Relaxed point defects in Mg2Si (Fm-3m)

Each is one defect in a periodic cell, named by the atoms that it adds and removes. Nearby atoms may have rearranged, and its site needn't be the most stable one. Unless it was free, the lattice is the bulk crystal's, which may come from another functional.

One interstitial Co atom (CoMg32Si16, charge +1, atomic moments summing to 1.9 μB), relaxed in r2SCAN:
49
Lattice="-6.3377 6.3377 -6.3377 6.3377 6.3377 -6.3377 -6.3377 -6.3377 -6.3377" pbc="T T T"
Mg -4.755 4.756 -14.257
Mg -4.755 7.916 -14.259
Si -9.506 3.168 -12.678
Si -6.336 6.336 -12.678
Si -3.169 9.505 -12.679
Si -3.168 3.166 -12.637
Mg -11.093 1.578 -11.099
Mg -7.919 1.579 -11.099
Mg -4.777 1.554 -11.124
Mg -1.558 1.553 -11.125
Mg -4.774 4.779 -11.12
Mg -1.562 4.779 -11.122
Mg -4.755 7.916 -11.099
Mg -1.581 7.916 -11.098
Si -9.506 -0.001 -9.51
Si -3.168 0.042 -9.511
Si -6.279 3.167 -9.51
Co -3.165 3.152 -9.513
Si -0.059 3.166 -9.51
Si -3.168 6.297 -9.51
Si 0.001 9.506 -9.509
Mg -7.919 -1.581 -7.92
Mg -4.755 -1.579 -7.921
Mg -1.581 -1.58 -7.921
Mg -7.919 1.579 -7.921
Mg -4.777 1.555 -7.896
Mg -1.56 1.553 -7.896
Mg -4.774 4.778 -7.9
Mg -1.563 4.779 -7.899
Mg 1.582 4.755 -7.922
Mg -4.755 7.916 -7.921
Mg -1.581 7.916 -7.921
Mg 1.582 7.916 -7.92
Si -3.168 3.166 -6.383
Si -6.338 -0.002 -6.341
Si -6.336 6.334 -6.343
Si 0 6.335 -6.343
Mg -4.756 -1.582 -4.761
Mg -1.581 -1.582 -4.761
Mg -4.756 1.578 -4.762
Mg -1.581 1.578 -4.762
Mg -4.755 4.756 -4.762
Mg -1.581 4.756 -4.762
Mg 1.583 4.758 -4.761
Mg 4.757 4.758 -4.761
Si -3.169 -0.001 -3.172
Si 0.001 3.168 -3.172
Mg -1.581 -1.582 -1.583
Mg -1.58 1.578 -1.582

One interstitial Co atom (CoMg32Si16, charge -1, atomic moments summing to 2 μB), relaxed in r2SCAN:
49
Lattice="-6.3377 6.3377 -6.3377 6.3377 6.3377 -6.3377 -6.3377 -6.3377 -6.3377" pbc="T T T"
Mg -7.924 4.745 -14.271
Mg -4.748 4.744 -14.269
Si -9.506 3.168 -12.677
Si -3.167 3.166 -12.664
Si -6.336 6.335 -12.678
Si -3.168 9.505 -12.681
Mg -7.923 1.594 -11.083
Mg -4.776 1.577 -11.101
Mg -1.56 1.576 -11.103
Mg 1.584 1.594 -11.083
Mg -7.92 4.739 -11.083
Mg 1.584 4.739 -11.083
Mg -4.772 4.756 -11.097
Mg -1.564 4.757 -11.098
Mg -1.588 7.928 -11.088
Mg -1.587 11.084 -11.087
Si -9.506 0 -9.51
Si -3.167 0.016 -9.51
Si -6.328 3.167 -9.509
Co -3.165 3.154 -9.51
Si -0.011 3.166 -9.51
Si -3.169 6.326 -9.511
Si 0.001 9.506 -9.51
Mg -7.924 -1.594 -7.932
Mg -4.748 -1.591 -7.933
Mg -7.921 1.594 -7.937
Mg -4.776 1.577 -7.919
Mg -1.56 1.576 -7.918
Mg 1.584 1.594 -7.937
Mg -7.92 4.739 -7.937
Mg 1.585 4.74 -7.937
Mg -4.772 4.756 -7.923
Mg -1.564 4.757 -7.922
Mg -1.587 7.929 -7.933
Mg 1.589 7.927 -7.933
Si -3.169 3.166 -6.356
Si -6.338 -0.002 -6.341
Si -6.336 6.335 -6.343
Si 0 6.336 -6.342
Mg -1.588 1.589 -4.75
Mg -4.749 4.744 -4.751
Mg -1.587 4.744 -4.75
Mg -4.75 1.589 -4.749
Mg 1.588 1.591 -4.749
Mg 1.589 4.746 -4.749
Si -3.168 -0.004 -3.172
Si 0.001 3.168 -3.171
Mg -1.587 1.589 -1.595
Mg 1.589 1.59 -1.595

One interstitial Co atom (CoMg32Si16, charge -3), loosely relaxed in r2SCAN:
49
Lattice="-6.3377 6.3377 -6.3377 6.3377 6.3377 -6.3377 -6.3377 -6.3377 -6.3377" pbc="T T T"
Si -6.342 3.198 -15.853
Mg -7.932 1.623 -14.276
Mg -4.734 4.748 -14.276
Mg -1.6 4.749 -14.274
Si -3.168 3.168 -12.719
Si -6.296 6.317 -12.638
Si -0.035 6.325 -12.646
Mg -1.553 1.584 -11.155
Mg -4.728 -1.535 -11.073
Mg -1.605 -1.543 -11.075
Mg -7.923 1.607 -11.087
Mg -4.772 1.601 -11.127
Mg 1.58 1.605 -11.085
Mg -7.91 4.739 -11.067
Mg 1.554 4.734 -11.064
Mg 1.587 7.935 -11.075
Mg -1.597 7.962 -11.087
Mg -4.693 4.705 -11.032
Mg -1.652 4.706 -11.031
Si -6.333 -3.137 -9.516
Si -9.506 0.023 -9.519
Si -3.157 0.134 -9.495
Si -0.031 3.145 -9.508
Si -6.337 3.158 -9.509
Si 3.163 6.341 -9.511
Si -3.171 6.434 -9.514
Co -3.116 2.625 -9.432
Mg -7.905 4.742 -7.952
Mg -4.69 4.706 -8.002
Mg -1.643 4.714 -7.992
Mg 1.557 4.739 -7.953
Mg -4.745 -4.714 -7.94
Mg -1.602 -1.557 -7.941
Mg -4.729 -1.547 -7.943
Mg -7.93 1.605 -7.938
Mg -4.811 1.574 -7.872
Mg 1.592 1.604 -7.94
Mg 1.586 7.94 -7.948
Mg -1.511 1.558 -7.843
Si 3.166 3.196 -6.36
Si -6.31 6.332 -6.378
Si -0.022 6.338 -6.37
Si -3.172 -3.147 -6.324
Si -3.168 3.15 -6.339
Mg -4.735 4.743 -4.772
Mg -1.601 4.747 -4.769
Mg -1.59 1.597 -4.732
Mg 1.595 1.63 -4.747
Mg -1.588 1.602 -1.616

One interstitial Co atom (CoMg32Si16, charge -2, atomic moments summing to 1.4 μB), loosely relaxed in r2SCAN:
49
Lattice="-6.3377 6.3377 -6.3377 6.3377 6.3377 -6.3377 -6.3377 -6.3377 -6.3377" pbc="T T T"
Si -6.336 3.196 -15.852
Mg -7.931 1.624 -14.276
Mg -4.736 4.751 -14.271
Mg -1.598 4.752 -14.271
Mg -4.738 7.935 -14.273
Mg -1.6 7.935 -14.272
Si -3.168 3.17 -12.699
Si -6.299 6.322 -12.642
Si -0.033 6.326 -12.646
Mg -4.797 1.585 -11.154
Mg -1.535 1.573 -11.169
Mg -1.602 -1.551 -11.078
Mg -4.733 -1.547 -11.078
Mg -7.932 1.597 -11.089
Mg -7.908 4.738 -11.077
Mg 1.563 4.736 -11.075
Mg 1.588 7.931 -11.076
Mg -1.597 7.964 -11.085
Mg -4.705 4.723 -11.037
Mg -1.633 4.727 -11.04
Si -6.338 -3.14 -9.514
Si -9.506 0.013 -9.516
Si -3.164 0.124 -9.501
Co -3.138 2.706 -9.455
Si -6.332 3.147 -9.508
Si -0.022 3.141 -9.508
Si -3.17 6.428 -9.513
Mg -4.708 4.73 -7.986
Mg -1.629 4.735 -7.984
Mg -4.744 -4.713 -7.94
Mg -4.733 -1.554 -7.939
Mg -1.6 -1.561 -7.939
Mg -4.825 1.562 -7.854
Mg -7.908 4.74 -7.942
Mg 1.565 4.738 -7.943
Mg 1.587 7.934 -7.947
Mg -1.507 1.551 -7.839
Si -3.168 3.157 -6.351
Si 3.168 3.194 -6.357
Si -6.309 6.331 -6.374
Si -0.024 6.334 -6.371
Si -3.171 -3.148 -6.327
Mg -4.736 4.747 -4.766
Mg -1.599 4.749 -4.765
Mg -4.746 -4.742 -4.749
Mg -1.589 1.594 -4.736
Mg 1.596 1.629 -4.746
Si -3.171 -0.008 -3.173
Mg -1.587 1.597 -1.612

One interstitial Co atom (CoMg32Si16, charge +2, atomic moments summing to 2.9 μB), relaxed in r2SCAN:
49
Lattice="-6.3377 6.3377 -6.3377 6.3377 6.3377 -6.3377 -6.3377 -6.3377 -6.3377" pbc="T T T"
Mg -7.918 4.748 -14.266
Mg -4.755 4.746 -14.27
Mg -4.748 7.924 -14.265
Si -9.505 3.168 -12.672
Si -3.168 3.167 -12.658
Si -6.336 6.335 -12.678
Mg -11.086 1.583 -11.094
Mg -7.925 1.587 -11.09
Mg -4.764 1.557 -11.121
Mg -1.573 1.56 -11.118
Mg -7.925 4.747 -11.093
Mg -4.761 4.776 -11.114
Mg -1.575 4.773 -11.118
Mg -1.581 7.928 -11.09
Mg 1.581 7.923 -11.09
Mg -1.58 11.082 -11.092
Mg 1.582 11.087 -11.087
Si -9.505 0.004 -9.51
Si -3.168 0.021 -9.51
Si -6.286 3.166 -9.511
Co -3.167 3.158 -9.511
Si -0.051 3.166 -9.51
Si -3.168 6.319 -9.51
Si 0.001 9.506 -9.51
Mg -7.918 -1.589 -7.929
Mg -4.755 -1.592 -7.931
Mg -7.926 1.584 -7.93
Mg -4.763 1.561 -7.899
Mg -1.573 1.557 -7.903
Mg 1.588 4.747 -7.93
Mg -4.761 4.772 -7.906
Mg -1.575 4.776 -7.902
Mg -1.58 7.924 -7.93
Mg 1.582 7.925 -7.929
Si -3.168 3.166 -6.361
Si -6.337 -0.002 -6.341
Si 3.169 3.168 -6.348
Si -6.336 6.335 -6.342
Si 0 6.335 -6.342
Mg -4.749 -1.588 -4.753
Mg 1.581 1.588 -4.754
Mg -1.58 4.747 -4.753
Mg 1.582 4.749 -4.752
Mg -1.581 1.587 -4.749
Si -3.169 -0.009 -3.172
Si 0.001 3.168 -3.171
Mg -1.588 -1.587 -1.589
Mg -1.58 1.584 -1.595
Mg 1.582 1.591 -1.59

One interstitial Co atom (CoMg72Si36, atomic moments summing to 2.2 μB), relaxed in r2SCAN:
109
Lattice="0 -6.3377 12.6755 12.6755 0 6.3377 -6.3377 12.6755 0" pbc="T T T"
Si -0.005 0.005 0.004
Mg 1.584 1.583 1.588
Mg -1.586 4.748 1.591
Mg -1.581 7.921 1.589
Mg -4.753 11.093 1.582
Si 3.173 -0.004 3.164
Si -0.001 3.168 3.175
Si -3.168 6.337 3.168
Si 0.001 9.509 3.165
Mg 1.588 -1.592 4.746
Mg 1.587 1.585 4.75
Mg -4.751 7.927 4.746
Mg -1.587 7.924 4.744
Mg 1.587 7.929 4.746
Mg 1.584 11.092 4.749
Mg -1.585 1.582 4.755
Mg 4.754 1.582 4.752
Mg 7.927 1.59 4.756
Mg -1.587 4.759 4.752
Mg 1.587 4.752 4.751
Mg 4.753 4.754 4.755
Mg 4.756 7.917 4.753
Mg -1.582 11.09 4.751
Si 0.005 -0.006 6.333
Si 6.338 0 6.337
Si 3.167 3.168 6.343
Si 9.508 3.174 6.34
Si 0.002 6.343 6.329
Si 6.335 6.333 6.346
Si -3.17 9.502 6.336
Si 3.171 9.508 6.333
Si -3.174 3.175 6.365
Mg 1.589 -1.59 7.924
Mg 4.749 -1.589 7.919
Mg 7.921 -1.582 7.923
Mg -1.563 1.568 7.903
Mg 1.582 1.577 7.921
Mg 4.754 1.583 7.926
Mg 7.92 1.586 7.924
Mg 11.088 1.592 7.929
Mg 4.75 4.747 7.929
Mg -1.566 4.771 7.903
Mg 1.58 4.759 7.921
Mg 7.925 4.751 7.932
Mg -4.754 7.922 7.918
Mg -1.584 7.924 7.918
Mg 1.584 7.921 7.92
Mg 4.751 7.924 7.924
Mg 7.924 7.916 7.924
Mg 4.75 11.091 7.925
Si 0 -3.169 9.506
Si 3.163 0.001 9.507
Si 9.502 0.005 9.51
Co -3.168 3.162 9.505
Si -0.025 3.168 9.511
Si 6.336 3.166 9.511
Si -3.17 6.312 9.505
Si 3.161 6.335 9.506
Si -0.004 9.501 9.504
Si 6.338 9.507 9.501
Mg 1.582 -4.751 11.092
Mg -1.583 -1.583 11.094
Mg 1.585 -1.592 11.088
Mg 4.747 -1.589 11.086
Mg 7.92 -1.59 11.086
Mg 11.09 -1.582 11.087
Mg -1.563 1.561 11.111
Mg 1.585 1.582 11.095
Mg 4.747 1.582 11.085
Mg 7.918 1.588 11.092
Mg -4.773 4.769 11.108
Mg -1.566 4.774 11.11
Mg 1.583 4.754 11.095
Mg 4.751 4.755 11.089
Mg 7.918 4.754 11.087
Mg -1.585 7.917 11.09
Mg 1.585 7.929 11.091
Mg 4.748 7.924 11.085
Si -3.165 3.162 12.649
Si 3.167 -3.175 12.674
Si 9.508 -3.162 12.676
Si 0.006 -0.008 12.683
Si 6.332 -0.006 12.668
Si 3.169 3.169 12.675
Si 0.005 6.343 12.683
Si 6.332 6.345 12.669
Mg 7.901 1.564 14.239
Mg 7.902 4.777 14.242
Mg 4.754 -4.747 14.263
Mg 7.929 -4.749 14.264
Mg 1.589 -1.587 14.267
Mg 4.752 -1.592 14.259
Mg 7.923 -1.578 14.26
Mg 11.093 -1.586 14.259
Mg 1.587 1.583 14.262
Mg 4.754 1.584 14.256
Mg -1.581 4.75 14.259
Mg 1.591 4.755 14.265
Mg 4.752 4.756 14.256
Mg 4.752 7.93 14.263
Si 6.341 -3.164 15.845
Si 3.176 0.002 15.844
Si 9.507 0.03 15.846
Si 6.361 3.17 15.838
Si 3.175 6.337 15.845
Mg 11.087 -4.748 17.427
Mg 7.922 -1.585 17.432
Mg 7.901 1.568 17.448
Mg 4.756 4.76 17.43
